Relaxed structures: Fm-3m KCl(100) on Fm-3m GeTe(100)

1 cell of KCl(100) on 1 of GeTe(100), with [01-1] along [011]; the film is strained by −4.7% and −4.7% in the plane and +0.8% along its normal. The learned potential PET-MAD placed the film on the substrate, for up to three pairs of terminations. DFT then relaxed up to 6 Å on each side of the interface, with the rest of the substrate held and the rest of the film rigid, and the same atoms of each slab alone.

The interface (6 Cl, 8 Ge, 6 K and 8 Te atoms), relaxed in r2SCAN+rVV10:
28
Lattice="4.2036 0 0 0 4.2036 0 0 0 53.76" pbc="T T F"
Te 0.001 4.084 6.877
Ge 2.103 2.269 7.049
Ge 4.2 0.091 9.711
Te 2.103 2.001 9.831
Te 0 0 12.853
Ge 2.102 2.102 12.853
Ge 0 0 15.826
Te 2.102 2.102 15.826
Te 0 0 18.798
Ge 2.102 2.102 18.798
Ge 0 0 21.77
Te 2.102 2.102 21.77
Te 0.004 4.181 24.783
Ge 2.103 2.241 24.877
Ge 4.198 0.19 27.56
Te 2.099 2.063 27.71
Cl 4.195 0.42 31.081
K 2.093 2.529 31.184
K 4.196 0.41 34.266
Cl 2.094 2.511 34.296
Cl 4.189 0.407 37.429
K 2.087 2.509 37.429
K 4.189 0.407 40.576
Cl 2.087 2.509 40.576
Cl 4.194 0.411 43.725
K 2.094 2.514 43.726
K 4.189 0.409 46.854
Cl 2.087 2.511 46.877

The strained slab of Fm-3m KCl(100) alone (6 Cl and 6 K atoms), relaxed in r2SCAN+rVV10:
12
Lattice="4.2036 0 0 0 4.2036 0 0 0 28.8" pbc="T T F"
Cl 4.196 0.415 6.525
K 2.09 2.515 6.551
K 4.189 0.405 9.676
Cl 2.086 2.508 9.678
Cl 4.185 0.399 12.827
K 2.084 2.501 12.827
K 4.185 0.399 15.974
Cl 2.084 2.501 15.974
Cl 4.191 0.404 19.123
K 2.09 2.506 19.124
K 4.186 0.402 22.252
Cl 2.083 2.503 22.275
